Relaxed point defects in SrYCuTe3 (Cmcm)

Each is one defect in a periodic cell, named by the atoms that it adds and removes. Nearby atoms may have rearranged, and its site needn't be the most stable one. Unless it was free, the lattice is the bulk crystal's, which may come from another functional.

Sb in place of one Te atom (Cu16SbSr16Te47Y16, charge -1), relaxed in r2SCAN+rVV10:
96
Lattice="8.6519 0 -11.3042 -8.6519 0 -11.3042 0 14.4178 0" pbc="T T T"
Y -0.002 14.407 -22.519
Te 0.001 9.247 -21.873
Cu -2.076 0.401 -19.779
Cu 2.056 0.403 -19.786
Sr -0.002 3.492 -19.781
Te -2.158 6.07 -19.781
Te 2.145 6.068 -19.781
Cu -0.007 7.651 -19.783
Sr -2.135 10.821 -19.78
Sr 2.131 10.822 -19.779
Sb -0.007 13.267 -19.782
Te -2.181 2.058 -17.688
Te 2.18 2.057 -17.69
Te -0.002 9.245 -17.69
Y 4.322 0.013 -16.958
Y -2.165 7.224 -16.961
Y 2.159 7.224 -16.961
Y -0.001 14.405 -17.046
Te -4.329 5.192 -16.207
Te -0.005 5.195 -16.214
Te 4.325 5.195 -16.205
Te -2.182 12.388 -16.201
Te 2.18 12.391 -16.202
Te -4.327 1.142 -14.13
Te 0 1.126 -14.149
Te 4.325 1.143 -14.131
Sr -2.159 3.669 -14.144
Sr 2.152 3.671 -14.144
Sr 6.493 3.669 -14.115
Cu -4.326 6.807 -14.126
Cu 0 6.804 -14.126
Cu 4.326 6.808 -14.123
Te -2.161 8.358 -14.13
Te 2.16 8.359 -14.13
Sr -4.328 10.885 -14.13
Sr -0.003 10.9 -14.144
Sr 4.325 10.885 -14.132
Cu -6.482 14.002 -14.135
Cu -2.171 14.003 -14.122
Cu 2.171 14.003 -14.121
Cu 6.48 14.003 -14.133
Te -6.475 12.39 -12.054
Te 6.467 12.388 -12.055
Te -4.329 5.193 -12.048
Te -0.007 5.19 -12.044
Te 4.321 5.192 -12.045
Te -2.169 12.388 -12.032
Te 2.159 12.387 -12.033
Y -4.33 0.013 -11.303
Y -0.002 0.02 -11.319
Y 4.326 0.012 -11.302
Y -6.493 7.224 -11.297
Y -2.168 7.224 -11.302
Y 2.163 7.224 -11.303
Y 6.488 7.225 -11.297
Te -6.469 2.058 -10.573
Te -2.163 2.056 -10.573
Te 2.165 2.057 -10.572
Te 6.472 2.057 -10.571
Te -4.33 9.256 -10.552
Te 0 9.259 -10.555
Te 4.332 9.256 -10.552
Cu -2.169 0.455 -8.481
Cu 2.157 0.456 -8.48
Sr -4.331 3.543 -8.478
Sr -0.003 3.547 -8.478
Sr 4.328 3.546 -8.476
Te -2.169 6.081 -8.477
Te 2.157 6.081 -8.478
Cu -4.342 7.636 -8.479
Cu -0.007 7.645 -8.479
Cu 4.326 7.636 -8.479
Sr -2.173 10.78 -8.476
Sr 2.169 10.778 -8.476
Te -4.327 13.325 -8.477
Te -0.004 13.316 -8.478
Te 4.315 13.322 -8.477
Te -2.164 2.054 -6.385
Te 2.161 2.056 -6.384
Te -4.332 9.254 -6.403
Te -0.001 9.257 -6.4
Te 4.329 9.255 -6.403
Y 4.326 0.012 -5.652
Y -2.168 7.224 -5.651
Y 2.164 7.223 -5.651
Y -0.002 0.02 -5.636
Te -0.004 5.193 -4.905
Te -2.168 12.389 -4.923
Te 2.161 12.387 -4.922
Te -0.001 1.126 -2.807
Sr 2.153 3.669 -2.811
Cu 0 6.805 -2.819
Te -2.161 8.358 -2.823
Te 2.16 8.359 -2.823
Sr -0.003 10.9 -2.814
Te -0.008 5.193 -0.736

Sb in place of one Te atom (Cu16SbSr16Te47Y16, charge +1, atomic moments summing to 1.4 μB), relaxed in r2SCAN+rVV10:
96
Lattice="8.6519 0 -11.3042 -8.6519 0 -11.3042 0 14.4178 0" pbc="T T T"
Te 0.002 9.262 -21.874
Cu -2.014 0.387 -19.779
Cu 2.119 0.419 -19.779
Sr -0.007 3.536 -19.777
Te -2.156 6.096 -19.777
Te 2.157 6.095 -19.777
Cu -0.004 7.668 -19.778
Sr -2.144 10.774 -19.774
Sr 2.16 10.76 -19.775
Sb 0.038 13.288 -19.777
Te 2.168 2.04 -17.705
Te -2.179 2.051 -17.699
Te -0.002 9.258 -17.679
Y -0.02 0.014 -16.964
Y -2.167 7.219 -16.954
Y 2.162 7.22 -16.952
Y 4.328 0.003 -16.949
Te -4.328 5.184 -16.216
Te -0.003 5.182 -16.215
Te 4.319 5.174 -16.218
Te -2.174 12.394 -16.202
Te 2.159 12.402 -16.191
Te -4.331 1.145 -14.125
Te -0.008 1.144 -14.127
Te 4.319 1.145 -14.126
Sr -2.166 3.683 -14.134
Sr 2.159 3.682 -14.122
Sr 6.485 3.682 -14.12
Cu -4.329 6.793 -14.121
Cu -0.002 6.791 -14.116
Cu 4.324 6.791 -14.123
Te -2.169 8.337 -14.125
Te 2.159 8.337 -14.125
Te 6.483 8.337 -14.124
Sr -4.333 10.87 -14.131
Sr -0.003 10.874 -14.134
Sr 4.32 10.871 -14.128
Cu -2.164 14.012 -14.123
Cu 2.156 14.015 -14.106
Cu 6.486 14.013 -14.121
Te -6.495 12.403 -12.066
Te -4.334 5.176 -12.031
Te -0.006 5.176 -12.031
Te 4.322 5.181 -12.033
Te -2.17 12.386 -12.049
Te 2.161 12.387 -12.039
Te 6.477 12.392 -12.046
Y -4.323 0.001 -11.305
Y -0.001 0.008 -11.297
Y 4.316 0.01 -11.302
Y 8.634 0.011 -11.287
Y -6.49 7.221 -11.298
Y -2.162 7.22 -11.295
Y 2.162 7.223 -11.294
Y 6.485 7.22 -11.296
Te -2.168 2.042 -10.553
Te 2.165 2.044 -10.552
Te 6.478 2.05 -10.557
Te -4.324 9.262 -10.567
Te 0.002 9.266 -10.561
Te 4.335 9.265 -10.559
Te -6.481 2.042 -10.549
Cu -2.156 0.428 -8.474
Cu 2.182 0.417 -8.475
Sr -4.32 3.577 -8.474
Sr -0.003 3.559 -8.474
Sr 4.327 3.565 -8.473
Te -2.161 6.1 -8.474
Te 2.162 6.097 -8.474
Cu -4.328 7.66 -8.474
Cu 0.001 7.664 -8.474
Cu 4.322 7.655 -8.474
Sr -2.164 10.759 -8.471
Sr 2.177 10.771 -8.47
Te -4.32 13.303 -8.473
Te 0.009 13.288 -8.475
Te 4.361 13.316 -8.474
Te -2.171 2.043 -6.395
Te 2.163 2.044 -6.398
Te -4.328 9.262 -6.379
Te -0.001 9.264 -6.383
Te 4.332 9.264 -6.386
Y -0.003 0.009 -5.653
Y -2.164 7.22 -5.65
Y 2.162 7.224 -5.651
Y 4.317 0.012 -5.647
Te -0.004 5.177 -4.914
Te -2.167 12.389 -4.896
Te 2.162 12.388 -4.912
Te -0.009 1.145 -2.821
Sr 2.16 3.682 -2.828
Cu -0.004 6.792 -2.824
Te 2.156 8.34 -2.82
Sr -0.003 10.878 -2.822
Cu 2.158 14.018 -2.842
Te -0.005 5.181 -0.731

Sb in place of one Te atom (Cu16SbSr16Te47Y16, atomic moments summing to 0.7 μB), relaxed in r2SCAN+rVV10:
96
Lattice="8.6519 0 -11.3042 -8.6519 0 -11.3042 0 14.4178 0" pbc="T T T"
Y -0.001 0.007 -22.552
Te 0.002 9.254 -21.873
Cu -2.032 0.392 -19.781
Cu 2.022 0.393 -19.786
Sr -0.002 3.522 -19.78
Te -2.16 6.079 -19.78
Te 2.15 6.08 -19.78
Cu -0.007 7.656 -19.78
Sr -2.153 10.781 -19.773
Sr 2.151 10.782 -19.775
Sb -0.002 13.244 -19.783
Te -2.177 2.052 -17.702
Te 2.173 2.051 -17.703
Te -0.002 9.253 -17.685
Y -0.002 0.006 -17.013
Y -2.164 7.219 -16.958
Y 2.159 7.219 -16.958
Te -4.327 5.182 -16.214
Te -0.004 5.182 -16.214
Te 4.325 5.184 -16.212
Te -2.172 12.401 -16.203
Te 2.166 12.402 -16.204
Te -0.002 1.142 -14.152
Te -4.328 1.145 -14.131
Te 4.324 1.144 -14.13
Sr -2.164 3.682 -14.134
Sr 2.157 3.684 -14.134
Sr 6.489 3.682 -14.124
Cu -4.326 6.797 -14.125
Cu -0.001 6.796 -14.121
Cu 4.326 6.799 -14.123
Te -6.492 8.347 -14.123
Te -2.164 8.347 -14.129
Te 2.16 8.348 -14.129
Te 6.488 8.349 -14.124
Sr -4.328 10.878 -14.134
Sr -0.003 10.886 -14.145
Sr 4.324 10.878 -14.134
Cu -2.162 14.012 -14.117
Cu 2.16 14.012 -14.118
Te -6.491 12.4 -12.059
Te 6.478 12.4 -12.058
Te -4.33 5.182 -12.038
Te -0.008 5.183 -12.035
Te 4.321 5.182 -12.039
Te -2.167 12.388 -12.044
Te 2.157 12.388 -12.044
Y -4.325 0.008 -11.303
Y -0.002 0.015 -11.311
Y 4.32 0.01 -11.303
Y -6.492 7.219 -11.295
Y -2.167 7.223 -11.3
Y 2.162 7.223 -11.3
Y 6.488 7.22 -11.295
Te -2.16 2.048 -10.565
Te 2.162 2.048 -10.564
Te -6.472 2.053 -10.558
Te 6.479 2.051 -10.557
Te -4.329 9.259 -10.56
Te 0 9.265 -10.56
Te 4.333 9.259 -10.557
Cu -2.171 0.436 -8.479
Cu 2.16 0.436 -8.479
Sr -4.324 3.558 -8.478
Sr -0.002 3.555 -8.477
Sr 4.319 3.559 -8.475
Te -2.167 6.093 -8.476
Te 2.155 6.093 -8.475
Cu -4.339 7.647 -8.477
Cu 4.323 7.644 -8.475
Cu -0.009 7.655 -8.477
Sr -2.174 10.766 -8.472
Sr 2.169 10.764 -8.471
Te -4.331 13.311 -8.478
Te -0.004 13.301 -8.479
Te 4.326 13.311 -8.478
Te -2.163 2.048 -6.392
Te 2.16 2.047 -6.393
Te -4.333 9.257 -6.39
Te -0.002 9.26 -6.389
Te 4.329 9.257 -6.389
Y -4.325 0.011 -5.655
Y 4.321 0.011 -5.654
Y -0.001 0.016 -5.647
Y -2.167 7.222 -5.65
Y 2.163 7.221 -5.648
Te -0.003 5.183 -4.913
Te -2.164 12.391 -4.915
Te 2.162 12.388 -4.913
Te -0.002 1.141 -2.804
Sr 2.158 3.683 -2.82
Cu -0.002 6.796 -2.822
Sr -0.003 10.886 -2.82
Cu -2.163 14.012 -2.837
Cu 2.162 14.012 -2.837
Te -0.006 5.182 -0.733
